Relaxed surfaces of YGeSn2 (Cmcm)

Miller indices refer to the conventional cell with roughly a = 4.3 Å, b = 22.1 Å, c = 4.1 Å. A slab's termination, or an adsorbate's site, needn't be the most stable one. Unless it was free, the lattice is the bulk crystal's, which may come from another functional.

A (010) slab with O added as an adsorbate (4 Ge, 1 O, 8 Sn and 4 Y atoms), relaxed in r2SCAN with the first 8 atoms held:
17
Lattice="4.1502 4.3294 0 -4.1502 4.3294 0 0 0 23.4394" pbc="T T F"
Sn -3.113 4.329 6.032
Sn 1.038 4.329 6.032
Sn -1.038 2.165 6.609
Sn -1.038 6.494 6.609
Y -1.038 4.329 8.98
Y 3.113 4.329 8.98
Ge 1.038 2.165 9.57
Ge 1.038 6.494 9.57
Ge -1.038 2.185 11.339
Ge -1.038 6.455 11.33
Y -3.179 4.308 12.003
Y 1.104 4.308 12.003
Sn 0.66 2.203 14.372
Sn 1.415 6.532 14.372
Sn -1.038 4.858 14.461
Sn 3.113 4.013 14.943
O -1.038 2.977 15.452

A (010) slab with O added as an adsorbate (4 Ge, 1 O, 8 Sn and 4 Y atoms), relaxed in r2SCAN with the first 8 atoms held:
17
Lattice="4.1502 4.3294 0 -4.1502 4.3294 0 0 0 23.4394" pbc="T T F"
Sn -3.113 4.329 6.032
Sn 1.038 4.329 6.032
Sn -1.038 2.165 6.609
Sn -1.038 6.494 6.609
Y -1.038 4.329 8.98
Y 3.113 4.329 8.98
Ge 1.038 2.165 9.57
Ge 1.038 6.494 9.57
Ge -1.078 2.155 11.332
Ge -0.975 6.525 11.366
Y 1.005 4.258 11.983
Y -3.088 4.421 12.008
Sn 0.78 6.455 14.191
Sn 3.002 4.331 14.556
Sn 0.953 2.072 14.762
Sn -1.173 4.081 14.793
O -2.106 5.318 16.076

A (010) slab (4 Ge, 8 Sn and 4 Y atoms), relaxed in r2SCAN with the first 8 atoms held:
16
Lattice="4.1502 4.3294 0 -4.1502 4.3294 0 0 0 23.4394" pbc="T T F"
Sn -3.113 4.329 6.032
Sn 1.038 4.329 6.032
Sn -1.038 2.165 6.609
Sn -1.038 6.494 6.609
Y -1.038 4.329 8.98
Y 3.113 4.329 8.98
Ge 1.038 2.165 9.57
Ge 1.038 6.494 9.57
Ge -1.038 2.165 11.355
Ge -1.038 6.489 11.354
Y -3.119 4.327 11.981
Y 1.043 4.327 11.981
Sn 1.044 2.16 14.337
Sn 1.031 6.489 14.337
Sn -1.038 4.317 15.002
Sn 3.113 4.325 15.026
